Relaxed structures from a DFT study of one K atom on free-standing monolayer 1T-SnS2 with two S vacancies, one in each face and as close as they can be

They can include metastable forms and reference structures, such as a clean host or a free molecule. Learned potentials proposed many of the starting structures, and made any amorphous part.

A slab (KS30Sn16, net moment 1 μB), relaxed in r2SCAN+rVV10:
47
Lattice="14.6204 0 0 -7.3102 12.6617 0 0 0 17" pbc="T T F"
S 1.04 2.823 6.07
S 11.6 2.69 6.332
S -0.967 5.804 6.441
S -4.491 11.98 6.391
S 4.669 2.669 6.475
S 2.806 5.887 6.521
S 8.197 2.607 6.625
S 9.948 5.852 6.581
S -2.795 8.922 6.581
S 0.933 8.95 6.629
S -0.869 12.095 6.578
S 6.39 5.875 6.683
S 8.115 9.086 6.816
S 2.835 12.006 6.785
S 4.574 9.098 6.868
Sn 13.695 1.463 7.164
Sn 2.754 1.56 7.631
Sn 0.911 4.687 7.773
Sn 11.838 4.7 7.875
Sn 4.557 4.729 8.034
Sn -0.952 7.865 8.005
Sn -2.758 11.061 7.986
Sn 6.382 1.547 8.058
Sn 10.05 1.531 8.076
Sn 8.196 4.725 8.086
Sn 2.686 7.84 8.132
Sn 10.02 7.904 8.111
Sn 0.847 11.041 8.115
Sn 6.371 7.926 8.29
Sn -6.318 11.198 8.277
Sn 4.354 10.925 8.627
S -0.867 3.352 9.044
S 2.639 3.635 9.335
S 4.507 0.502 9.416
S 0.822 6.676 9.43
S 6.359 3.658 9.528
S 10.102 3.666 9.473
S -2.736 6.723 9.457
S -0.993 9.973 9.501
S 8.189 0.513 9.551
S 11.872 0.495 9.588
S 4.494 6.748 9.606
S 8.248 6.801 9.624
S -4.471 9.975 9.6
S 2.478 9.856 9.773
S 6.245 9.923 9.879
K 0.102 1.052 10.93

A slab (KS30Sn16, net moment 1 μB), relaxed in r2SCAN+rVV10:
47
Lattice="14.6204 0 0 -7.3102 12.6617 0 0 0 17" pbc="T T F"
S 11.689 2.816 6.296
S -4.375 12.077 6.292
Sn 13.482 0.98 6.499
S 0.799 2.648 6.508
S 4.606 2.694 6.516
S 8.18 2.671 6.522
S -2.724 8.952 6.539
S -0.818 12.148 6.522
S -0.9 5.822 6.582
S 2.699 5.778 6.638
S 6.368 5.861 6.631
S 10.035 5.851 6.586
S 0.955 8.969 6.619
S 8.158 9.028 6.626
S 2.854 12.05 6.631
S 4.567 9.053 6.726
Sn 2.779 1.523 7.757
Sn 10.099 1.614 7.871
Sn -2.718 11.097 7.916
Sn -6.355 11.237 7.943
Sn 6.431 1.59 8.007
Sn -2.713 4.76 8.034
Sn 8.222 4.77 8.027
Sn -4.579 7.966 8.031
Sn 0.899 11.089 8.047
Sn 0.822 4.696 8.121
Sn 4.544 4.74 8.069
Sn -0.928 7.918 8.058
Sn 2.703 7.862 8.111
Sn 6.401 7.93 8.165
Sn 4.452 10.949 8.396
S 12.374 0.619 8.983
S 4.634 0.505 9.419
S 8.341 0.566 9.445
S 10.077 3.639 9.431
S -4.575 10.133 9.429
S 2.676 3.618 9.494
S 6.402 3.682 9.495
S 8.255 6.85 9.542
S -2.799 6.909 9.494
S 0.895 6.867 9.55
S -0.954 10.063 9.472
S -0.992 3.845 9.564
S 4.535 6.809 9.566
S 6.312 9.949 9.687
S 2.601 10.012 9.679
K 0.389 1.343 10.708

A slab (KS30Sn16, net moment 1 μB), relaxed in r2SCAN+rVV10:
47
Lattice="14.6204 0 0 -7.3102 12.6617 0 0 0 17" pbc="T T F"
Sn -0.968 3.469 5.859
S -4.331 12.039 7.016
S 4.738 2.695 7.27
S 11.681 2.781 7.309
S -2.703 8.885 7.33
S -0.884 5.664 7.374
S 0.938 8.917 7.449
S 8.148 8.917 7.38
S -0.78 12.099 7.351
S 0.711 2.504 7.537
S 8.306 2.574 7.465
S 2.702 5.708 7.481
S 6.4 5.809 7.477
S 10.057 5.8 7.457
S 4.551 9.019 7.608
S 2.881 12.012 7.575
Sn 2.915 1.507 8.435
Sn -6.416 11.179 8.562
Sn -2.722 11.051 8.676
Sn 6.479 1.542 8.849
Sn 10.021 7.925 8.83
Sn 4.576 4.704 8.895
Sn 8.242 4.718 8.901
Sn 2.71 7.808 8.936
Sn -0.93 7.938 8.915
Sn 0.91 11.036 8.913
Sn 10.142 1.481 8.989
Sn 0.859 4.592 9.003
Sn 11.88 4.677 8.966
Sn 6.391 7.897 9.003
Sn 4.411 10.92 9.371
S -4.634 10.144 10.133
S 4.572 0.472 10.166
S 2.735 3.517 10.295
S 6.4 3.632 10.34
S 0.872 6.799 10.341
S -2.788 6.897 10.305
S -0.999 10.038 10.308
S 8.23 0.476 10.384
S 11.971 0.462 10.353
S 10.051 3.634 10.392
S 4.535 6.751 10.405
S 8.259 6.835 10.379
S -0.978 3.904 10.509
S 2.539 9.867 10.548
S 6.343 9.92 10.523
K 0.25 1.167 11.141

A slab (KS30Sn16, net moment 1 μB), relaxed in r2SCAN+rVV10:
47
Lattice="14.6204 0 0 -7.3102 12.6617 0 0 0 17" pbc="T T F"
Sn -1.024 3.824 5.87
S 1.013 2.861 7.109
S 11.653 2.822 7.271
K 13.698 0.421 7.433
S 4.724 2.66 7.549
S -0.93 5.832 7.502
S -4.534 11.977 7.569
S 8.279 2.566 7.703
S 2.782 5.864 7.662
S -0.89 12.074 7.695
S 6.432 5.859 7.805
S 10.023 5.853 7.762
S -2.77 8.929 7.77
S 0.918 8.934 7.779
S 2.808 11.955 7.812
S 4.622 9.081 8.031
S 8.134 9.073 8.065
Sn 2.846 1.543 8.779
Sn 0.868 4.611 8.975
Sn 10.147 1.439 9.127
Sn 6.448 1.536 9.134
Sn 11.919 4.634 9.072
Sn 4.569 4.698 9.113
Sn -2.793 11.077 9.136
Sn 8.256 4.673 9.191
Sn 0.871 11.051 9.204
Sn 2.694 7.809 9.26
Sn 10.039 7.876 9.311
Sn -0.945 7.968 9.278
Sn 6.405 7.839 9.476
Sn 8.188 11.096 9.711
Sn 4.405 10.848 9.804
S 12.218 0.482 10.278
S -0.897 3.584 10.329
S 2.673 3.601 10.436
S 4.536 0.539 10.521
S 8.282 0.49 10.635
S 10.149 3.548 10.556
S 6.396 3.619 10.606
S -2.716 6.742 10.617
S 0.841 6.698 10.56
S 4.491 6.686 10.726
S -0.974 10.053 10.681
S 8.283 6.703 10.792
S -4.461 9.965 10.815
S 2.486 9.856 10.902
S 6.249 9.772 11.13

A slab (KS30Sn16, net moment 1 μB), relaxed in r2SCAN+rVV10:
47
Lattice="14.6204 0 0 -7.3102 12.6617 0 0 0 17" pbc="T T F"
S 0.896 2.692 6.031
S 4.747 2.79 5.992
S 8.26 2.636 6.136
S 11.837 2.738 6.119
S 2.73 5.837 6.136
S -0.961 5.913 6.133
S 2.691 12.233 6.131
S 10.002 5.953 6.227
S 4.621 8.784 6.221
S 0.896 9.01 6.17
S -0.953 12.168 6.201
S 6.45 5.926 6.29
S -2.831 9.084 6.272
S -4.695 12.19 6.36
S 8.132 9.116 6.559
Sn 2.932 1.744 7.225
Sn 0.897 4.829 7.539
Sn 4.663 11.163 7.458
Sn 6.444 1.6 7.628
Sn 13.561 1.792 7.618
Sn 8.225 4.71 7.571
Sn 4.587 4.815 7.608
Sn -2.788 4.879 7.601
Sn 2.748 7.963 7.649
Sn 0.934 11.12 7.622
Sn 10.056 1.608 7.666
Sn -0.937 8.004 7.653
Sn -2.805 11.184 7.716
Sn -4.635 8.066 7.773
Sn 6.387 8.001 7.896
K -6.649 11.662 8.638
S 2.686 3.574 8.94
S 2.835 10.129 9.012
S 8.227 0.571 9.118
S 4.515 0.678 9.058
S 6.382 3.695 9.072
S -0.895 3.821 9.054
S 10.023 3.756 9.067
S -2.736 6.884 9.117
S 0.914 6.904 9.073
S -0.884 10.108 9.113
S 11.84 0.793 9.235
S 4.476 6.754 9.172
S 8.257 6.805 9.314
S -4.328 9.88 9.53
S 6.217 9.586 9.874
Sn 8.297 8.801 11.008

A slab (KS30Sn16, net moment 1 μB), relaxed in r2SCAN+rVV10:
47
Lattice="14.6204 0 0 -7.3102 12.6617 0 0 0 17" pbc="T T F"
K 7.181 11.597 6.074
S 1.032 2.701 7.115
S 4.8 2.769 7.222
S 11.749 2.648 7.401
S -0.973 5.824 7.373
S 2.782 5.877 7.389
S -4.592 12.131 7.406
S -0.911 12.113 7.445
S 8.271 2.651 7.496
S 10.013 5.902 7.539
S -2.825 8.959 7.524
S 0.917 8.967 7.468
S 6.455 5.949 7.565
S 2.771 12.124 7.582
S 4.636 8.991 7.661
S 8.143 9.273 7.95
Sn 2.923 1.7 8.367
Sn 13.593 1.428 8.73
Sn 0.905 4.699 8.704
Sn 6.43 1.584 8.881
Sn 11.876 4.721 8.887
Sn 4.59 4.785 8.862
Sn -0.919 7.9 8.911
Sn -2.772 11.095 8.92
Sn 0.895 11.078 8.94
Sn 10.035 1.564 9.014
Sn 8.228 4.76 8.992
Sn 2.72 7.896 8.961
Sn -4.562 7.926 9.121
Sn 6.365 7.939 9.221
Sn 4.524 11.066 9.364
Sn -6.42 11.16 9.832
S 2.702 3.527 10.126
S 4.442 0.62 10.211
S -0.839 3.543 10.183
S 0.886 6.75 10.312
S 8.146 0.53 10.42
S 6.343 3.675 10.367
S 10.071 3.704 10.417
S -2.672 6.774 10.416
S -0.921 10.018 10.371
S 4.47 6.738 10.474
S 2.608 9.956 10.521
S 11.766 0.644 10.609
S 8.244 6.821 10.554
S -4.324 9.935 10.664
S 6.236 9.801 10.926

A slab (KS30Sn16, net moment 1 μB), relaxed in r2SCAN+rVV10:
47
Lattice="14.6204 0 0 -7.3102 12.6617 0 0 0 17" pbc="T T F"
S -4.297 12.162 6.075
S 8.182 8.712 6.336
S 0.873 2.798 6.385
S -2.719 8.936 6.448
S 4.697 2.721 6.475
S -0.761 12.16 6.523
S 10.093 5.704 6.583
S -0.932 5.795 6.581
S 6.408 5.807 6.625
S 2.781 5.875 6.576
S 0.957 9.006 6.63
S 8.335 2.608 6.684
S 11.973 2.5 6.81
S 4.557 9.126 6.785
S 2.907 12.086 6.869
Sn 8.167 11.138 7.169
Sn 2.778 1.619 7.633
Sn -2.746 11.121 7.781
Sn 10.04 7.915 7.882
Sn 6.426 1.594 8.035
Sn 0.94 4.756 7.983
Sn -0.924 7.918 8.009
Sn -2.714 4.739 8.11
Sn 8.242 4.746 8.086
Sn 4.582 4.765 8.055
Sn 2.726 7.887 8.115
Sn 6.401 7.947 8.077
Sn 0.873 11.081 8.133
Sn -0.717 1.607 8.26
Sn 10.103 1.566 8.29
Sn 4.379 10.979 8.627
S -4.792 10.251 9.052
S 4.521 0.484 9.337
S 2.738 3.665 9.414
S -1.066 10.049 9.434
S 6.4 3.691 9.528
S 0.882 6.826 9.502
S -2.804 6.941 9.461
S 8.277 6.925 9.476
S 8.145 0.53 9.607
S -0.855 3.811 9.595
S 10.067 3.753 9.624
S 4.588 6.845 9.55
S 6.408 10.037 9.595
S 2.514 9.891 9.773
S 11.774 0.455 9.876
K -6.357 12.243 10.925
